Relaxed surfaces of LiCa4B3N6 (Im-3m)

Miller indices refer to the conventional cell with roughly a = 7.1 Å. A slab's termination, or an adsorbate's site, needn't be the most stable one. Unless it was free, the lattice is the bulk crystal's, which may come from another functional.

A (100) slab (9 B, 12 Ca, 3 Li and 18 N atoms), relaxed in r2SCAN:
42
Lattice="7.0851 0 0 0 7.0851 0 0 0 25.6477" pbc="T T F"
N 3.543 3.543 7.803
Ca 5.185 1.9 7.902
Ca 1.9 5.185 7.902
B 3.543 3.543 9.14
B 3.543 0 9.3
N 4.868 0.147 9.336
N 6.938 2.217 9.336
B 0 3.543 9.3
N 0.147 4.868 9.336
N 2.217 6.938 9.336
Li 0 0 9.513
N 3.543 3.543 10.482
Ca 1.794 1.794 10.878
Ca 5.291 5.291 10.878
Ca 5.314 1.771 11.186
Ca 1.771 5.314 11.186
N 0 0 11.496
B 0 0 12.824
B 3.543 0 12.824
N 3.543 1.334 12.824
B 0 3.543 12.824
N 1.334 3.543 12.824
Li 3.543 3.543 12.824
N 5.751 3.543 12.824
N 3.543 5.751 12.824
N 0 0 14.152
Ca 1.771 1.771 14.461
Ca 5.314 5.314 14.461
Ca 5.291 1.794 14.77
Ca 1.794 5.291 14.77
N 3.543 3.543 15.166
Li 0 0 16.135
B 3.543 0 16.348
N 2.217 0.147 16.312
N 0.147 2.217 16.312
B 0 3.543 16.348
N 6.938 4.868 16.312
N 4.868 6.938 16.312
B 3.543 3.543 16.508
Ca 1.9 1.9 17.746
Ca 5.185 5.185 17.746
N 3.543 3.543 17.845

A (100) slab (9 B, 12 Ca, 3 Li and 18 N atoms), relaxed in r2SCAN with the first 14 atoms held:
42
Lattice="7.0851 0 0 0 7.0851 0 0 0 26.98" pbc="T T F"
N 3.543 3.543 12.385
Ca 1.771 1.771 12.824
Ca 5.314 1.771 12.824
Ca 1.771 5.314 12.824
Ca 5.314 5.314 12.824
N 0 0 13.263
B 0 0 14.595
B 3.543 0 14.595
N 3.543 1.332 14.595
B 0 3.543 14.595
N 1.332 3.543 14.595
Li 3.543 3.543 14.595
N 5.753 3.543 14.595
N 3.543 5.753 14.595
Li 4.25 2.41 6.54
N 2.938 1.259 7.388
N 5.89 2.68 7.498
B 6.969 3.445 7.497
B 3.641 0.155 7.569
N 0.814 4.249 8.018
N 4.383 6.311 8.173
Ca 1.649 2.223 8.962
Ca 5.652 4.743 9.091
Ca 2.348 5.473 9.073
Ca 5.014 1.427 9.218
N 3.609 3.452 9.724
B 3.569 3.499 11.048
N 7.068 2.122 11.051
N 2.162 7.035 11.119
B 7.079 3.455 11.165
Li 0.049 7.073 11.249
B 3.494 7.071 11.212
N 7.05 4.782 11.316
N 4.818 0.032 11.357
N 7.082 0.042 15.967
Ca 1.827 5.386 16.224
Ca 5.255 5.385 16.223
Ca 1.87 1.835 16.255
Ca 5.215 1.837 16.251
N 3.542 3.148 17.113
B 3.541 4.36 17.717
N 3.54 5.686 17.772

A (321) slab (18 B, 24 Ca, 6 Li and 36 N atoms), relaxed in r2SCAN with the first 36 atoms held:
84
Lattice="6.1359 0 0 -2.0453 15.3056 0 0 0 27.2151" pbc="T T F"
N 0.769 5.737 11.297
N 5.367 0.612 11.419
N 3.321 4.032 11.888
B 0 6.56 12.009
Ca 3.068 6.56 12.009
Ca -1.023 14.212 12.009
Li 2.045 14.212 12.009
N 2.815 9.087 12.131
N 0.769 12.507 12.6
N -0.769 7.382 12.721
Ca 1.023 3.826 12.956
B 4.091 3.826 12.956
B 0 11.479 12.956
Ca 3.068 11.479 12.956
N 2.815 0.271 13.191
N -0.769 10.451 13.312
N 3.321 13.871 13.781
B 2.045 1.093 13.903
Ca 5.113 1.093 13.903
Ca 1.023 8.746 13.903
Li 4.091 8.746 13.903
N 4.86 3.621 14.024
N 2.815 7.041 14.494
N 1.276 1.916 14.615
B 2.045 6.013 14.85
Ca 5.113 6.013 14.85
Ca 1.023 13.666 14.85
B 4.091 13.666 14.85
N 2.815 10.11 15.084
N 1.276 4.985 15.206
N -0.769 8.405 15.675
Li 0 3.28 15.796
Ca 3.068 3.28 15.796
Ca -1.023 10.933 15.796
B 2.045 10.933 15.796
N -1.276 13.46 15.918
N 5.041 1.699 7.903
Ca 1.128 1.912 8.109
Ca 3.693 9.794 8.267
N -0.926 14.956 8.31
B 4.01 2.371 8.373
N -0.863 8.15 8.839
Li 0.218 9.741 8.759
N 3.042 3.028 9.036
Ca 3.062 14.945 9.119
B 4.378 7.2 9.179
B -0.028 14.685 9.228
Ca 1.261 7.072 9.348
N -0.973 11.047 9.514
N 3.474 6.334 9.616
N 1.856 9.495 9.658
Ca 4.842 4.271 10.085
B 4.304 11.918 10.08
N 0.855 14.469 10.231
Li 2.018 4.113 10.335
Ca 1.126 12.163 10.26
N 0.649 2.759 10.72
N 3.44 12.699 10.719
B 2.309 9.31 10.917
Ca 3.029 1.542 11.06
B -0.056 1.68 11.052
Ca -1.027 9.247 11.284
N 1.232 11.823 16.347
N 4.902 1.387 16.38
Ca 1.141 0.634 16.703
B 0 8.176 16.746
B 4.115 0.373 16.787
N 4.959 4.531 16.937
Ca 3.09 8.293 17.017
N 1.286 14.638 17.072
Li 0.025 12.99 17.396
B 4.091 5.385 17.523
N 1.334 2.828 17.634
Ca 2.927 12.852 17.622
Ca 1.062 5.531 17.689
N 0.776 7.957 17.796
N 3.199 6.225 17.982
N -0.953 11.572 18.319
Ca 5.186 2.742 18.457
B 2.276 2.592 18.598
N 2.89 10.311 18.61
B 4.098 10.843 18.598
Ca 0.725 9.98 18.868
N 3.25 2.326 19.439

A (110) slab (9 B, 12 Ca, 3 Li and 18 N atoms), relaxed in r2SCAN with the first 14 atoms held:
42
Lattice="6.1359 0 0 -2.0453 5.785 0 0 0 28.487" pbc="T T F"
Li 0 0 12.52
Ca 3.068 0 12.52
N 1.276 1.805 12.52
Ca -1.023 2.892 12.52
B 2.045 2.892 12.52
N 2.815 3.98 12.52
N 4.86 0.902 14.083
N -0.769 4.883 14.083
Ca 1.023 1.446 15.025
B 4.091 1.446 15.025
B 0 4.339 15.025
Ca 3.068 4.339 15.025
N 3.321 1.99 15.967
N 0.769 3.795 15.967
B 0 0 7.509
Ca 3.068 0 7.513
Ca -1.023 2.892 7.513
N 0.777 1.098 7.575
N 3.314 4.687 7.575
Li 2.045 2.892 7.77
N 3.373 1.954 8.903
N 0.718 3.831 8.903
B 4.107 1.434 9.897
B -0.017 4.35 9.897
Ca 1.002 1.417 10.063
Ca 3.089 4.368 10.063
N 4.846 0.912 10.864
N -0.755 4.873 10.864
B 0 0 17.45
N 0.769 1.087 17.425
N 3.322 4.698 17.425
Ca 3.068 0 17.605
Ca -1.023 2.892 17.605
Li 2.045 2.892 17.584
N 3.237 2.05 19.06
N 0.853 3.735 19.06
B 4.079 1.454 19.916
B 0.011 4.331 19.916
Ca 0.998 1.411 20.055
Ca 3.093 4.374 20.055
N 4.974 0.822 20.638
N -0.883 4.963 20.638

A (211) slab (12 B, 16 Ca, 4 Li and 24 N atoms), relaxed in r2SCAN with the first 21 atoms held:
56
Lattice="6.1359 0 0 0 10.0199 0 0 0 26.7755" pbc="T T F"
N 3.321 5.01 11.305
N 5.367 1.563 11.49
N 5.367 8.457 11.49
Ca 1.023 0 12.393
Li 4.091 0 12.393
Ca 1.023 5.01 12.393
B 4.091 5.01 12.393
N 2.815 1.563 13.295
N 2.815 8.457 13.295
N 4.86 5.01 13.481
B 2.045 2.505 13.839
Ca 5.113 2.505 13.839
B 2.045 7.515 13.839
Ca 5.113 7.515 13.839
N 5.367 0 14.197
N 1.276 3.447 14.383
N 1.276 6.573 14.383
B 0 0 15.285
Ca 3.068 0 15.285
Li 0 5.01 15.285
Ca 3.068 5.01 15.285
N 5.171 1.955 7.736
N 5.171 8.065 7.736
Ca 1.231 2.259 7.996
Ca 1.231 7.761 7.996
B 4.157 2.694 8.141
B 4.157 7.326 8.141
N 1.302 0 8.509
N 3.187 3.424 8.712
N 3.187 6.596 8.712
Ca 5.088 0 9.116
Ca 4.943 5.01 9.451
B 2.054 0 9.598
Li 2.111 5.01 9.63
N 0.725 3.497 10.398
N 0.725 6.523 10.398
N 2.801 0 10.701
Ca 3.082 2.451 10.895
B 6.113 2.522 10.926
B 6.113 7.497 10.926
Ca 3.082 7.568 10.895
N 4.873 3.373 16.307
N 4.873 6.647 16.307
N 0.621 0 16.498
Ca 1.093 2.688 16.623
Ca 1.093 7.332 16.623
B 4.051 2.458 16.821
B 4.051 7.562 16.821
N 1.292 5.01 17.146
N 3.249 1.472 17.243
N 3.249 8.548 17.243
Li 2.082 0 17.748
Ca 4.869 0 17.988
Ca 5.144 5.01 18.105
B 2.232 5.01 18.164
N 3.179 5.01 19.061

A (310) slab (15 B, 20 Ca, 5 Li and 30 N atoms), relaxed in r2SCAN with the first 36 atoms held:
70
Lattice="7.0851 0 0 -3.5426 11.2026 0 0 0 28.6068" pbc="T T F"
N 3.543 8.263 11.847
Li 0 4.481 11.991
N 2.21 4.481 11.991
B 3.543 4.481 11.991
N 4.875 4.481 11.991
Ca -1.771 10.082 11.991
Ca 1.771 10.082 11.991
N 3.543 0.699 12.135
N 0 6.578 12.69
Ca 1.771 2.241 13.111
Ca 5.314 2.241 13.111
B 0 7.842 13.111
B 3.543 7.842 13.111
N 0 9.106 13.533
N 0 3.782 14.088
B 0 0 14.232
N 1.332 0 14.232
Li 3.543 0 14.232
N 5.753 0 14.232
Ca -1.771 5.601 14.232
Ca 1.771 5.601 14.232
N 3.543 7.42 14.375
N 3.543 2.097 14.93
B 0 3.361 15.352
B 3.543 3.361 15.352
Ca -1.771 8.962 15.352
Ca 1.771 8.962 15.352
N 3.543 4.625 15.773
N 0 10.504 16.328
Ca 1.771 1.12 16.472
Ca 5.314 1.12 16.472
N -1.332 6.722 16.472
B 0 6.722 16.472
N 1.332 6.722 16.472
Li 3.543 6.722 16.472
N 0 2.939 16.616
Li 3.543 2.594 7.247
B 0 1.872 7.501
N 1.34 1.837 7.612
N 5.745 1.837 7.612
N 3.543 4.179 8.437
Ca -1.768 11.083 8.694
Ca 1.768 11.083 8.694
B 3.543 5.46 8.81
N 3.543 6.683 9.341
N 3.543 1.23 9.534
Ca 1.878 3.081 9.513
Ca 5.207 3.081 9.513
Li 3.543 8.68 9.807
B 0 8.963 9.814
N -1.336 9.002 9.864
N 1.336 9.002 9.864
N 3.543 11.085 10.369
B 3.543 0.97 10.841
B 0 1.163 10.77
Ca -1.874 6.821 10.86
Ca 1.874 6.821 10.86
N 0 2.433 11.188
N 3.543 8.718 17.181
Ca 1.836 4.458 17.429
Ca 5.249 4.458 17.429
B 3.543 10.052 17.407
N 0 0.151 17.513
B 0 9.843 17.517
Ca -1.907 7.854 18.596
Ca 1.907 7.854 18.596
N 0 9.063 18.594
N 3.543 3.579 18.735
N 3.543 6.183 19.039
B 3.543 4.837 19.174

A (111) slab (18 B, 24 Ca, 6 Li and 36 N atoms), relaxed in r2SCAN with the first 32 atoms held:
84
Lattice="10.0199 0 0 5.0099 8.6775 0 0 0 27.2918" pbc="T T F"
Ca 0 0 11.601
Ca 5.01 0 11.601
Ca 2.505 4.339 11.601
Ca 7.515 4.339 11.601
N 3.447 1.99 11.854
N 6.573 1.99 11.854
N 5.01 4.697 11.854
B 2.505 1.446 12.623
B 7.515 1.446 12.623
B 5.01 5.785 12.623
Li 10.02 5.785 12.623
N 1.563 0.902 13.392
N 8.457 0.902 13.392
N 5.01 6.873 13.392
Ca 5.01 2.892 13.646
Ca 10.02 2.892 13.646
Ca 7.515 7.231 13.646
Ca 12.525 7.231 13.646
N 8.457 4.883 13.899
N 11.583 4.883 13.899
N 10.02 7.59 13.899
Li 0 0 14.669
B 5.01 0 14.669
B 2.505 4.339 14.669
B 7.515 4.339 14.669
N 5.01 1.088 15.438
N 3.447 3.795 15.438
N 6.573 3.795 15.438
Ca 2.505 1.446 15.691
Ca 7.515 1.446 15.691
Ca 5.01 5.785 15.691
Ca 10.02 5.785 15.691
Ca 7.88 7.118 7.312
Ca 12.16 7.118 7.312
N 8.223 5.036 7.666
N 11.817 5.036 7.666
N 10.02 7.646 7.72
B 2.59 4.39 8.506
B 7.43 4.39 8.506
B 5.01 0.013 8.561
Li 10.02 0.038 8.911
Ca 10.02 5.475 9.171
N 6.651 7.756 9.29
N 13.389 7.756 9.29
N 5.01 0.996 9.447
N 3.343 3.812 9.452
N 6.677 3.812 9.452
Ca 5.01 5.488 9.549
Ca 2.659 1.592 9.599
Ca 7.36 1.592 9.599
N 10.02 1.666 9.906
B 7.464 7.273 10.264
B 12.576 7.273 10.264
Li 5.01 2.863 10.514
B 10.02 2.827 10.566
N 10.02 3.966 11.27
N 8.235 6.822 11.256
N 11.804 6.822 11.256
N 10.02 2.307 15.935
N 6.737 7.731 15.875
N 13.303 7.731 15.875
Li 5.01 2.943 16.554
B 7.586 7.167 16.728
B 12.454 7.167 16.728
B 10.02 3.023 17.051
N 8.519 6.552 17.482
N 11.521 6.552 17.482
Ca 2.586 4.325 17.645
Ca 7.434 4.325 17.645
Ca 10.02 8.675 17.626
N 5.01 4.643 17.848
N 10.02 3.851 18.128
N 3.403 1.889 18.153
N 6.617 1.889 18.153
Li 10.02 5.783 18.398
B 2.485 1.38 19.021
B 7.535 1.38 19.021
B 5.01 5.284 19.043
Ca 5.01 2.857 19.532
Ca 5.01 7.94 19.811
N 1.594 0.95 19.901
N 8.426 0.95 19.901
Ca 10.02 2.509 20.021
N 5.01 5.642 20.305

A (110) slab (18 B, 24 Ca, 6 Li and 36 N atoms), relaxed in r2SCAN:
84
Lattice="7.0851 0 0 0 10.0199 0 0 0 30.0498" pbc="T T F"
B 0.243 0 7.453
N 5.953 0 7.487
N 1.543 0 7.578
Ca 5.612 2.202 7.69
Ca 5.612 7.818 7.69
Li 3.455 0 7.799
N 3.871 1.543 9.068
N 3.871 8.477 9.068
N 6.798 3.533 9.173
N 6.798 6.487 9.173
Ca 1.798 0 9.902
B 3.596 2.506 9.942
B 3.596 7.514 9.942
Ca 5.429 0 10.1
B 7.004 2.551 10.051
Ca 1.55 5.01 10.061
B 7.004 7.468 10.051
Ca 5.182 5.01 10.195
N 3.382 3.448 10.872
N 3.382 6.572 10.872
N 0.059 1.583 10.96
N 0.059 8.437 10.96
Li 0.039 0 12.528
B 3.531 0 12.533
N 4.866 0 12.519
Ca 1.746 2.482 12.496
Ca 5.283 2.479 12.513
N 1.256 5.01 12.535
N 5.678 5.01 12.538
B 7.012 5.01 12.543
Ca 1.746 7.538 12.496
Ca 5.283 7.541 12.513
N 2.202 0 12.566
Li 3.431 5.01 12.553
N 7.039 1.563 14.083
N 3.504 3.434 14.068
N 3.504 6.586 14.068
N 7.039 8.457 14.083
Ca 1.724 0 15.024
Ca 5.27 0 15.018
B 3.501 2.505 15.025
B 7.042 2.505 15.025
Ca 1.724 5.01 15.026
Ca 5.27 5.01 15.031
B 3.501 7.515 15.025
B 7.042 7.515 15.025
N 3.504 1.576 15.981
N 7.039 3.447 15.967
N 7.039 6.573 15.967
N 3.504 8.444 15.981
N 1.256 0 17.515
Li 3.431 0 17.497
N 5.678 0 17.512
B 7.012 0 17.507
Ca 5.283 2.531 17.537
Li 0.039 5.01 17.522
N 2.202 5.01 17.484
B 3.531 5.01 17.517
N 4.866 5.01 17.53
Ca 5.283 7.489 17.537
Ca 1.746 2.528 17.553
Ca 1.746 7.492 17.553
N 0.059 3.427 19.09
N 0.059 6.593 19.09
N 3.382 1.562 19.178
N 3.382 8.458 19.178
Ca 5.182 0 19.855
Ca 1.55 0 19.989
B 7.004 2.459 19.998
Ca 5.429 5.01 19.95
B 7.004 7.561 19.998
B 3.596 2.504 20.108
Ca 1.798 5.01 20.148
B 3.596 7.515 20.108
N 6.798 1.477 20.876
N 6.798 8.543 20.876
N 3.871 3.467 20.982
N 3.871 6.553 20.982
Li 3.455 5.01 22.251
Ca 5.612 2.808 22.36
Ca 5.612 7.212 22.36
N 1.543 5.01 22.472
B 0.243 5.01 22.597
N 5.953 5.01 22.563
